Relaxed structures from a DFT study of As on N's site at the threading screw (c-type) dislocation in GaN (P63mc)

They can include metastable forms and reference structures, such as a clean host or a free molecule. Learned potentials proposed many of the starting structures, and made any amorphous part.

The defect in the dipole's cell (AsGa336N335, charge -1), relaxed in r2SCAN:
672
Lattice="17.5781 -19.2567 2.5678 20.6375 19.2567 -2.5087 0 0 10.3674" pbc="T T T"
N 15.401 13.273 -1.393
N 16.974 10.525 -1.34
N 23.312 10.569 -1.303
N 24.898 13.331 -1.288
N 20.141 10.552 -1.242
N 18.553 13.311 -1.185
N 21.726 13.325 -1.157
N 23.299 16.093 -0.985
Ga 13.749 8.691 -0.92
Ga 26.519 8.733 -0.885
N 20.126 16.081 -0.939
Ga 15.354 11.433 -0.8
Ga 15.34 5.946 -0.661
Ga 24.906 6.003 -0.682
Ga 16.942 8.695 -0.685
Ga 23.323 8.735 -0.668
Ga 24.926 11.479 -0.729
Ga 20.132 8.717 -0.599
Ga 18.537 11.456 -0.617
Ga 21.731 11.472 -0.595
Ga 16.94 14.203 -0.568
Ga 18.536 5.961 -0.512
Ga 21.724 5.98 -0.517
Ga 20.132 14.211 -0.454
Ga 23.325 14.222 -0.505
Ga 23.307 3.245 -0.357
Ga 16.946 3.212 -0.331
Ga 20.132 3.225 -0.285
N 4.249 3.241 -0.247
Ga 18.531 16.952 -0.228
Ga 21.713 16.963 -0.217
Ga 12.195 0.461 0.021
Ga 15.378 0.466 -0.011
Ga 18.555 0.469 -0.002
Ga 21.716 0.482 0
N 7.493 3.23 0.057
N 32.758 3.171 0.058
N 9.263 0.387 0.233
Ga 2.634 2.289 0.238
Ga 23.373 -2.268 0.364
Ga 5.828 2.287 0.355
Ga 34.439 2.259 0.41
Ga 13.823 -2.284 0.481
N 9.05 5.95 0.498
N 31.221 5.965 0.492
Ga 26.555 -2.256 0.588
Ga 31.168 2.16 0.745
N 29.535 3.218 0.688
N 10.618 8.702 0.691
N 29.656 8.734 0.743
Ga 24.972 -5.028 0.768
N 8.948 -3.146 0.778
N 10.736 3.214 0.802
N 7.431 -5.924 0.922
Ga 12.243 -5.023 0.91
Ga 10.634 -2.243 0.939
Ga 9.049 2.384 0.868
Ga 7.393 5.031 0.871
Ga 32.854 4.999 0.867
N 28.05 5.98 0.934
N 12.219 5.943 0.967
N 13.79 8.695 1.035
Ga 10.65 -7.77 1.147
Ga 26.559 -7.802 1.073
N 31.43 -3.239 1.142
Ga 8.984 7.777 1.146
N 26.48 8.741 1.07
Ga 28.13 -5.053 1.176
N 15.392 11.435 1.153
N 24.898 11.501 1.226
N 5.817 -3.164 1.319
N 26.405 3.252 1.319
Ga 29.698 5.034 1.33
N 15.367 5.919 1.295
N 24.872 5.989 1.272
N 16.961 8.685 1.269
N 23.302 8.735 1.286
N 18.552 11.463 1.336
Ga 29.738 -7.807 1.441
Ga 9.064 -4.984 1.366
N 13.796 3.136 1.435
Ga 10.58 5.023 1.387
N 18.543 5.935 1.442
N 21.714 5.957 1.437
N 20.132 8.71 1.354
N 21.722 11.485 1.358
N 16.979 14.22 1.385
N 23.311 14.254 1.45
Ga 7.478 -7.769 1.502
N 34.531 -3.171 1.533
Ga 29.746 -2.426 1.493
Ga 12.161 7.784 1.533
N 20.14 14.236 1.499
As 29.69 -0.042 1.641
N 27.889 0.504 1.608
N 16.963 3.166 1.626
N 23.294 3.2 1.598
Ga 28.11 7.814 1.55
Ga 13.755 10.532 1.644
Ga 31.35 -5.087 1.683
N 7.166 -0.372 1.665
N 20.135 3.183 1.67
Ga 26.522 10.573 1.719
N 18.556 16.992 1.725
N 21.72 17.002 1.737
Ga 5.879 -5.03 1.788
N 4.172 -0.391 1.81
Ga 28.018 2.395 1.831
Ga 26.497 5.105 1.816
Ga 15.344 7.78 1.837
Ga 24.918 7.832 1.849
Ga 15.373 13.248 1.844
Ga 7.4 -2.253 1.891
N 1.041 -0.411 1.862
N 36.108 -0.416 1.934
N 32.928 -0.35 1.894
N 15.406 0.393 1.945
N 24.893 0.431 1.925
Ga 13.747 5.025 1.865
Ga 16.951 10.522 1.892
Ga 23.33 10.568 1.929
Ga 24.931 13.321 1.94
N 12.247 0.286 1.976
N 18.572 0.418 1.953
N 21.738 0.43 1.957
Ga 18.541 7.79 1.995
Ga 21.731 7.811 1.999
Ga 20.139 10.548 1.988
Ga 18.546 13.283 2.044
Ga 12.226 2.218 2.052
Ga 16.943 5.04 2.093
Ga 23.32 5.072 2.076
Ga 21.736 13.304 2.073
Ga 4.255 -2.28 2.192
Ga 32.917 -2.283 2.163
N 2.625 2.352 2.194
Ga 20.135 5.054 2.157
Ga 23.328 16.057 2.242
N 15.388 -16.034 2.327
N 18.61 -16.023 2.261
N 17.011 -2.339 2.274
N 20.199 -2.328 2.252
N 23.397 -2.323 2.323
Ga 8.808 0.345 2.309
Ga 15.374 2.287 2.314
Ga 24.895 2.331 2.26
N 5.806 2.38 2.304
Ga 20.136 16.039 2.289
N 13.835 -2.364 2.432
Ga 18.551 2.3 2.39
Ga 21.729 2.313 2.384
N 34.461 2.358 2.373
N 16.999 -13.291 2.514
N 20.211 -13.284 2.515
N 18.61 -5.074 2.481
N 21.808 -5.066 2.524
N 18.607 -10.55 2.61
N 17.009 -7.815 2.632
N 20.211 -7.809 2.614
N 15.417 -5.083 2.584
N 26.627 -2.323 2.562
Ga 2.614 0.463 2.596
Ga 5.723 0.475 2.587
N 13.782 -13.302 2.674
N 23.424 -13.289 2.691
N 15.401 -10.556 2.693
N 21.814 -10.547 2.683
N 23.412 -7.802 2.749
N 25.007 -5.053 2.724
Ga 16.995 -0.455 2.695
Ga 20.161 -0.447 2.693
Ga 23.326 -0.431 2.71
Ga 26.478 -0.411 2.712
Ga 34.552 0.451 2.701
Ga 37.685 0.455 2.68
N 31.277 2.51 2.743
Ga 17.013 -16.974 2.815
N 13.812 -7.817 2.8
Ga 13.841 -0.462 2.752
N 8.963 2.27 2.824
N 7.422 5.06 2.824
N 32.864 5.132 2.821
N 25.015 -10.552 2.912
N 12.198 -10.54 2.921
N 12.232 -5.092 2.862
N 10.679 -2.422 2.899
N 26.601 -7.8 3.029
Ga 18.61 -3.204 2.972
Ga 21.794 -3.193 3.002
Ga 31.648 0.678 2.951
Ga 4.206 3.214 2.979
Ga 15.413 -14.231 3.142
Ga 18.607 -14.221 3.068
Ga 21.793 -14.22 3.149
N 10.61 -7.771 3.104
N 28.199 -5.056 3.136
Ga 15.441 -3.213 3.065
Ga 10.717 -0.536 3.108
N 9.03 7.766 3.103
Ga 17.015 -11.473 3.245
Ga 20.201 -11.466 3.242
Ga 17.025 -5.963 3.203
Ga 20.206 -5.954 3.177
Ga 24.992 -3.167 3.162
Ga 15.429 -8.722 3.347
Ga 18.612 -8.714 3.258
Ga 21.796 -8.708 3.32
Ga 23.388 -5.943 3.301
N 9.011 -4.991 3.327
Ga 7.378 3.18 3.27
Ga 32.926 3.279 3.273
N 10.626 4.972 3.348
N 29.634 5.062 3.288
Ga 13.824 -11.476 3.399
Ga 23.383 -11.468 3.401
N 29.785 -7.802 3.397
Ga 13.852 -5.975 3.386
Ga 12.301 -3.241 3.365
Ga 24.973 -8.713 3.533
N 7.434 -7.751 3.459
N 29.928 -2.477 3.47
N 12.203 7.751 3.49
N 28.065 7.809 3.507
Ga 12.238 -8.706 3.577
Ga 26.554 -5.951 3.597
N 31.421 -5.096 3.634
N 13.791 10.525 3.599
Ga 10.649 -11.468 3.694
Ga 10.656 -5.934 3.73
N 5.846 -4.979 3.746
Ga 28.187 -3.218 3.7
Ga 8.979 5.925 3.723
Ga 31.292 5.962 3.721
N 26.487 10.571 3.674
N 27.973 2.295 3.781
N 13.794 4.985 3.822
N 26.456 5.063 3.77
N 15.376 7.762 3.792
N 24.891 7.815 3.802
N 16.968 10.532 3.845
N 15.383 13.295 3.795
Ga 9.064 -8.692 3.907
Ga 28.148 -8.716 3.863
N 7.431 -2.171 3.85
Ga 29.658 3.231 3.884
N 18.552 7.779 3.948
Ga 10.571 8.697 3.918
N 20.14 10.551 3.941
N 23.312 10.568 3.882
N 24.898 13.331 3.896
Ga 29.747 -5.97 4.026
Ga 9.081 -3.165 3.983
N 12.241 2.175 3.996
Ga 10.565 3.138 3.996
N 16.964 5.011 4.047
N 23.3 5.045 4.029
N 21.723 7.798 3.952
Ga 29.701 8.727 3.97
N 18.553 13.307 3.998
N 21.725 13.324 4.027
N 32.992 -2.267 4.112
N 4.259 -2.232 4.148
Ga 29.866 -0.652 4.142
N 20.135 5.028 4.11
Ga 7.48 -5.929 4.15
N 24.87 2.291 4.212
Ga 12.152 5.93 4.195
Ga 28.107 5.983 4.164
N 20.125 16.08 4.244
N 23.298 16.093 4.199
N 15.38 2.245 4.267
N 18.554 2.264 4.344
N 21.721 2.276 4.338
Ga 13.748 8.695 4.263
Ga 26.519 8.735 4.299
Ga 31.389 -3.311 4.398
Ga 15.346 11.447 4.383
Ga 5.9 -3.175 4.544
N 2.656 0.503 4.548
N 5.854 0.536 4.519
Ga 15.341 5.947 4.522
Ga 24.913 5.997 4.505
Ga 16.939 8.699 4.499
Ga 23.324 8.733 4.517
Ga 24.925 11.479 4.455
N 16.973 -0.492 4.65
N 20.152 -0.483 4.647
N 37.697 0.495 4.633
Ga 26.501 3.267 4.554
Ga 20.133 8.717 4.585
Ga 18.537 11.455 4.567
Ga 21.731 11.471 4.589
Ga 16.941 14.197 4.616
N 13.774 -0.511 4.708
N 23.311 -0.478 4.663
N 26.419 -0.463 4.672
N 34.542 0.492 4.654
Ga 13.74 3.198 4.658
Ga 18.537 5.962 4.672
Ga 21.727 5.98 4.668
Ga 20.131 14.21 4.73
Ga 23.324 14.222 4.679
N 17.017 -16.915 4.772
Ga 34.533 -3.239 4.751
Ga 28.042 0.517 4.846
N 31.411 0.457 4.826
Ga 23.318 3.246 4.828
N 18.597 -3.228 4.927
Ga 7.509 -0.405 4.904
N 4.252 3.242 4.936
Ga 16.948 3.212 4.853
Ga 20.137 3.225 4.899
N 18.609 -14.172 5.022
N 15.392 -3.234 5.021
N 21.802 -3.223 4.959
Ga 4.266 -0.45 5.045
Ga 18.526 16.95 4.955
Ga 21.711 16.963 4.967
N 15.413 -14.172 5.098
N 21.803 -14.165 5.103
N 20.211 -5.964 5.131
N 25.015 -3.217 5.124
Ga 1.074 -0.462 5.093
Ga 32.988 -0.533 5.144
N 10.464 -0.407 5.088
Ga 24.883 0.519 5.146
N 17.01 -11.438 5.198
N 20.21 -11.437 5.195
N 18.611 -8.702 5.211
N 17.006 -5.966 5.157
Ga 36.12 -0.477 5.166
Ga 12.196 0.462 5.204
Ga 15.38 0.466 5.173
Ga 18.562 0.47 5.182
Ga 21.733 0.484 5.185
N 7.495 3.23 5.24
N 32.856 3.249 5.228
N 15.408 -8.699 5.3
N 21.815 -8.704 5.274
N 13.796 -5.962 5.342
N 23.419 -5.963 5.257
N 12.166 -3.206 5.328
N 13.812 -11.424 5.353
N 23.411 -11.449 5.355
N 9.264 0.387 5.418
Ga 2.639 2.289 5.423
Ga 18.611 -16.047 5.488
N 12.2 -8.696 5.533
N 25.015 -8.719 5.488
Ga 17.005 -2.284 5.503
Ga 20.192 -2.279 5.48
Ga 23.38 -2.263 5.548
Ga 5.83 2.286 5.539
Ga 15.435 -16.051 5.552
N 26.618 -5.96 5.554
Ga 34.481 2.267 5.601
Ga 17.019 -13.297 5.743
Ga 20.198 -13.294 5.744
N 10.608 -11.449 5.651
N 10.591 -5.933 5.689
Ga 18.61 -5.034 5.711
N 28.253 -3.176 5.654
Ga 13.824 -2.283 5.665
N 9.051 5.949 5.682
N 31.239 5.969 5.681
Ga 18.61 -10.542 5.84
N 28.197 -8.73 5.82
Ga 20.205 -7.786 5.844
Ga 15.426 -5.038 5.814
Ga 21.797 -5.028 5.753
Ga 26.564 -2.246 5.768
N 29.589 3.222 5.834
Ga 13.849 -13.275 5.899
Ga 23.378 -13.302 5.917
Ga 15.43 -10.537 5.923
Ga 21.794 -10.542 5.912
N 9.02 -8.693 5.863
Ga 17.021 -7.788 5.862
Ga 31.287 2.305 5.876
N 10.618 8.699 5.874
N 29.657 8.734 5.927
Ga 13.834 -7.788 6.03
Ga 23.39 -7.785 5.978
N 29.793 -5.959 5.982
Ga 24.978 -5.017 5.954
N 8.948 -3.145 5.962
N 10.737 3.214 5.986
Ga 24.978 -10.555 6.14
Ga 12.241 -10.537 6.148
N 7.431 -5.922 6.106
Ga 12.243 -5.021 6.094
Ga 10.634 -2.243 6.122
Ga 9.05 2.384 6.052
Ga 7.394 5.03 6.054
Ga 32.887 5.035 6.071
N 28.065 5.971 6.12
N 12.22 5.942 6.151
N 13.791 8.693 6.219
Ga 10.651 -7.767 6.33
Ga 26.566 -7.786 6.255
N 31.38 -3.171 6.336
Ga 8.984 7.776 6.329
N 26.484 8.735 6.254
N 15.391 11.435 6.335
Ga 28.149 -5.006 6.355
N 24.899 11.499 6.409
Ga 9.064 -4.983 6.55
N 5.816 -3.163 6.503
N 26.489 3.181 6.507
Ga 29.712 5.026 6.512
N 15.369 5.918 6.479
N 24.895 5.962 6.458
N 16.962 8.684 6.452
N 20.136 8.706 6.539
N 23.309 8.725 6.47
N 18.555 11.46 6.52
N 21.725 11.481 6.542
Ga 29.738 -7.794 6.624
N 13.799 3.135 6.619
Ga 10.581 5.022 6.571
N 18.547 5.932 6.626
N 21.724 5.95 6.622
N 16.983 14.214 6.57
N 23.311 14.253 6.633
Ga 7.478 -7.767 6.686
N 34.534 -3.186 6.707
Ga 29.73 -2.204 6.712
Ga 12.162 7.783 6.716
Ga 28.113 7.807 6.734
N 20.141 14.234 6.682
N 7.165 -0.372 6.849
N 28.25 0.365 6.846
N 16.968 3.164 6.809
N 23.325 3.185 6.784
Ga 13.756 10.53 6.827
Ga 31.326 -5.043 6.863
N 20.146 3.179 6.854
Ga 26.523 10.568 6.903
N 18.555 16.987 6.908
N 21.719 17.001 6.921
Ga 5.878 -5.029 6.972
N 1.036 -0.411 7.047
N 4.17 -0.391 6.994
Ga 28.133 2.303 6.999
Ga 13.748 5.024 7.048
Ga 26.524 5.062 6.991
Ga 15.345 7.778 7.02
Ga 24.927 7.816 7.03
Ga 15.372 13.249 7.021
Ga 7.4 -2.253 7.075
N 32.953 -0.418 7.073
N 36.093 -0.418 7.122
N 15.409 0.393 7.129
N 18.582 0.417 7.137
N 21.764 0.425 7.141
N 24.961 0.412 7.104
Ga 16.951 10.522 7.075
Ga 23.333 10.562 7.111
Ga 24.931 13.319 7.124
N 29.536 -0.282 7.184
N 12.249 0.286 7.16
Ga 12.227 2.217 7.236
Ga 18.543 7.788 7.178
Ga 21.736 7.805 7.182
Ga 20.141 10.544 7.172
Ga 18.548 13.28 7.228
Ga 16.946 5.039 7.277
Ga 20.141 5.051 7.34
Ga 23.333 5.061 7.26
Ga 21.737 13.301 7.256
N 18.619 -16.02 7.444
Ga 4.254 -2.279 7.376
N 20.204 -2.328 7.435
Ga 32.921 -2.322 7.355
Ga 24.936 2.312 7.444
N 2.622 2.352 7.378
Ga 23.327 16.057 7.426
N 15.414 -16.023 7.51
N 17.014 -2.338 7.458
N 23.408 -2.328 7.507
Ga 8.808 0.345 7.494
Ga 15.377 2.286 7.497
N 5.805 2.38 7.488
Ga 20.135 16.038 7.472
N 13.836 -2.363 7.616
Ga 18.558 2.299 7.574
Ga 21.745 2.308 7.567
N 34.448 2.332 7.561
N 17.008 -13.286 7.697
N 20.215 -13.283 7.698
N 18.612 -5.072 7.664
N 21.809 -5.066 7.708
N 26.641 -2.369 7.742
N 18.61 -10.547 7.793
N 17.012 -7.812 7.815
N 20.212 -7.808 7.798
N 15.418 -5.081 7.767
Ga 2.611 0.462 7.78
Ga 5.722 0.475 7.771
Ga 31.404 0.516 7.79
N 31.234 2.417 7.838
N 13.803 -13.278 7.858
N 23.425 -13.29 7.874
N 15.408 -10.547 7.877
N 21.815 -10.547 7.866
N 23.411 -7.805 7.932
N 25.005 -5.059 7.909
Ga 13.843 -0.461 7.936
Ga 17 -0.455 7.879
Ga 26.553 -0.455 7.874
Ga 20.174 -0.447 7.876
Ga 23.359 -0.436 7.893
Ga 34.513 0.433 7.904
Ga 37.672 0.452 7.864
Ga 17.028 -16.972 8.001
N 13.813 -7.815 7.984
N 12.232 -5.091 8.046
N 8.962 2.27 8.007
N 7.421 5.059 8.008
N 32.85 5.067 8.027
N 25.014 -10.555 8.095
N 12.203 -10.535 8.105
N 10.68 -2.422 8.082
N 26.599 -7.809 8.21
Ga 15.442 -3.211 8.249
Ga 18.613 -3.202 8.156
Ga 21.799 -3.192 8.186
Ga 4.204 3.213 8.163
Ga 15.425 -14.223 8.327
Ga 18.612 -14.219 8.252
Ga 21.795 -14.22 8.333
N 10.61 -7.77 8.288
N 28.199 -5.083 8.311
Ga 10.718 -0.535 8.291
N 9.029 7.764 8.287
Ga 17.018 -11.469 8.429
Ga 20.203 -11.465 8.426
Ga 18.614 -8.712 8.441
Ga 17.027 -5.961 8.387
Ga 20.206 -5.952 8.361
Ga 24.995 -3.174 8.354
Ga 15.432 -8.717 8.531
Ga 21.796 -8.708 8.503
Ga 23.387 -5.946 8.484
N 9.011 -4.991 8.51
Ga 12.302 -3.241 8.549
Ga 7.377 3.179 8.454
Ga 32.861 3.18 8.461
N 10.625 4.971 8.532
N 29.63 5.029 8.475
Ga 13.833 -11.463 8.586
Ga 23.383 -11.47 8.584
N 7.434 -7.753 8.643
N 29.785 -7.808 8.58
Ga 13.853 -5.974 8.57
Ga 24.971 -8.716 8.715
N 29.909 -2.471 8.674
N 12.203 7.748 8.674
N 28.067 7.801 8.69
Ga 12.239 -8.703 8.761
Ga 26.552 -5.962 8.775
N 31.414 -5.095 8.811
N 13.794 10.519 8.783
Ga 10.651 -11.464 8.878
Ga 10.656 -5.933 8.914
N 5.846 -4.979 8.93
Ga 28.186 -3.255 8.868
N 26.447 5.066 8.944
Ga 8.978 5.923 8.907
Ga 31.286 5.943 8.902
N 26.488 10.569 8.858
Ga 28.148 -8.72 9.046
N 7.43 -2.171 9.034
N 27.929 2.297 8.955
N 13.794 4.984 9.006
N 15.377 7.759 8.976
N 24.89 7.816 8.983
Ga 9.064 -8.693 9.091
Ga 29.635 3.202 9.091
N 18.553 7.776 9.131
N 21.722 7.798 9.135
Ga 10.57 8.692 9.102
Ga 29.748 -5.979 9.21
Ga 9.081 -3.165 9.166
Ga 29.702 -0.656 9.25
N 12.24 2.175 9.18
Ga 10.563 3.136 9.179
N 16.963 5.01 9.231
N 23.297 5.043 9.213
Ga 29.702 8.721 9.154
Ga 7.48 -5.929 9.334
N 33.002 -2.297 9.299
N 4.258 -2.232 9.332
N 20.134 5.027 9.293
Ga 28.102 5.976 9.347
N 24.854 2.279 9.395
Ga 12.151 5.928 9.379
N 15.378 2.245 9.451
N 18.55 2.263 9.527
N 21.712 2.274 9.519
Ga 31.392 -3.308 9.567
Ga 5.899 -3.176 9.728
N 31.348 0.338 9.688
N 2.651 0.503 9.732
N 5.852 0.536 9.703
Ga 26.466 3.286 9.733
N 16.968 -0.494 9.833
N 20.14 -0.487 9.828
N 23.28 -0.486 9.842
N 26.331 -0.524 9.821
N 37.683 0.491 9.817
Ga 13.739 3.197 9.841
Ga 34.534 -3.244 9.942
N 13.772 -0.512 9.891
N 34.51 0.473 9.855
N 17.011 -16.918 9.958
Ga 27.894 0.556 9.975
N 18.594 -3.23 10.111
N 21.795 -3.228 10.142
Ga 7.508 -0.405 10.088
N 18.606 -14.175 10.206
N 15.39 -3.235 10.205
Ga 4.263 -0.449 10.228
N 15.406 -14.184 10.282
N 21.801 -14.167 10.286
N 17.003 -5.97 10.341
N 20.208 -5.967 10.315
N 25.004 -3.231 10.315
Ga 1.066 -0.462 10.275
Ga 32.898 -0.512 10.253
Ga 36.101 -0.481 10.345
N 10.463 -0.408 10.272
Ga 24.846 0.505 10.332
N 17.006 -11.444 10.383
N 20.208 -11.439 10.379
N 18.608 -8.705 10.395
N 23.412 -5.97 10.441
N 23.408 -11.452 10.538
N 13.804 -11.446 10.541
N 15.404 -8.707 10.485
N 21.812 -8.707 10.457
N 13.795 -5.965 10.526
N 12.165 -3.208 10.512
Ga 15.417 -16.063 10.737
Ga 18.605 -16.05 10.673
N 12.199 -8.703 10.718
N 25.009 -8.727 10.671
N 26.604 -5.985 10.734
Ga 17.003 -2.286 10.687
Ga 20.188 -2.281 10.663
N 10.607 -11.464 10.834
N 28.218 -3.249 10.828
Ga 17.012 -13.304 10.927
Ga 20.195 -13.296 10.928
N 10.591 -5.935 10.873
Ga 18.608 -5.037 10.894
Ga 21.793 -5.032 10.937
Ga 18.607 -10.545 11.024
N 9.02 -8.698 11.047
N 28.195 -8.737 11.004
Ga 17.017 -7.793 11.046
Ga 20.202 -7.789 11.028
Ga 15.424 -5.04 10.998
Ga 13.832 -13.305 11.086
Ga 23.376 -13.304 11.101
Ga 15.423 -10.548 11.107
Ga 21.792 -10.545 11.096
Ga 13.832 -7.792 11.214
Ga 23.386 -7.79 11.161
N 29.793 -5.975 11.17
Ga 24.975 -10.56 11.324
Ga 12.237 -10.546 11.332
